Relaxed point defects in InTeI (P21/c)

Each is one defect in a periodic cell, named by the atoms that it adds and removes. Nearby atoms may have rearranged, and its site needn't be the most stable one. Unless it was free, the lattice is the bulk crystal's, which may come from another functional.

Mg in place of one In atom (I16In15MgTe16, charge +1), relaxed in r2SCAN+rVV10:
48
Lattice="-4.2359 7.7394 -7.5084 -4.2359 -7.7394 -7.5084 -11.8911 7.7394 7.4733" pbc="T T T"
Mg -8.52 1.451 -12.629
Te -8.448 -1.218 -11.767
I -8.593 2.709 -10.262
I -6.6 -0.831 -8.261
I -6.557 6.844 -8.271
In -11.438 2.494 -8.207
Te -10.477 5.116 -7.838
Te -14.094 2.929 -7.064
Te -5.999 2.74 -6.982
Te -6.018 -5.015 -6.918
In -4.995 -2.414 -6.704
In -4.915 5.339 -6.67
In -13.066 5.526 -6.703
I -9.965 0.821 -6.634
In -13.643 9.357 -4.699
In -5.4 1.42 -4.584
In -13.593 1.626 -4.644
I -16.664 4.727 -4.569
I -8.452 4.728 -4.43
Te -4.294 -1.189 -4.279
Te -12.451 -0.968 -4.284
Te -12.544 6.778 -4.27
I -8.363 -3.439 -4.204
Te -7.929 0.941 -3.302
Te -16.126 8.925 -3.337
I -11.949 10.806 -3.1
I -11.894 3.042 -3.04
In -6.655 6.23 -3.014
In -15.074 6.316 -3.016
In -6.736 -1.621 -2.906
I -3.784 2.735 -2.822
Te -8.345 8.596 -2.798
In -15.631 2.491 -1.077
I -10.006 7.082 -1.109
In -7.318 2.316 -0.925
In -15.415 10.09 -0.878
I -10.485 -0.692 -0.761
Te -6.087 4.879 -0.577
Te -14.405 4.996 -0.646
Te -14.316 12.694 -0.579
Te -9.842 2.953 0.35
I -13.695 8.546 0.605
I -13.865 1.1 0.711
In -8.458 5.375 0.84
I -5.756 0.937 0.871
I -12.36 4.783 2.803
Te -11.85 8.776 4.108
In -10.727 6.19 4.502

Mg in place of one In atom (I16In15MgTe16, atomic moments summing to 0.6 μB), relaxed in r2SCAN+rVV10:
48
Lattice="-4.2359 7.7394 -7.5084 -4.2359 -7.7394 -7.5084 -11.8911 7.7394 7.4733" pbc="T T T"
Mg -8.528 1.423 -12.574
Te -8.475 -1.249 -11.731
I -8.328 2.809 -10.305
In -11.448 2.417 -8.35
I -6.602 -0.848 -8.263
I -6.562 6.846 -8.269
I -14.698 6.971 -8.272
Te -10.477 5.037 -7.907
Te -14.067 2.849 -7.095
Te -6.018 2.743 -6.967
Te -6.031 -5.025 -6.868
In -5.017 -2.419 -6.67
In -13.043 5.44 -6.701
I -9.96 0.888 -6.627
In -4.94 5.343 -6.643
I -9.981 8.647 -6.637
In -13.527 1.563 -4.674
In -13.585 9.318 -4.676
In -5.381 1.454 -4.559
I -16.631 4.74 -4.607
I -8.468 -3.126 -4.377
I -8.444 4.729 -4.438
Te -4.299 -1.161 -4.268
Te -12.435 -1.032 -4.283
Te -12.509 6.727 -4.271
Te -7.899 1.019 -3.255
Te -16.098 8.899 -3.346
Te -8.137 8.706 -3.064
I -11.919 10.768 -3.053
I -11.905 3.033 -3.031
In -15.041 6.293 -3.01
In -6.717 6.274 -2.959
In -6.766 -1.562 -2.905
I -3.755 2.744 -2.788
In -15.657 2.468 -1.055
In -7.293 2.365 -0.866
I -10.24 6.969 -0.938
In -15.452 10.093 -0.887
Te -14.429 4.976 -0.624
Te -14.35 12.693 -0.578
Te -6.155 4.949 -0.515
Te -9.832 2.895 0.398
I -13.741 8.561 0.612
I -13.883 1.067 0.715
In -8.634 5.437 0.772
I -12.372 4.773 2.832
Te -11.82 8.79 4.093
In -10.721 6.199 4.497
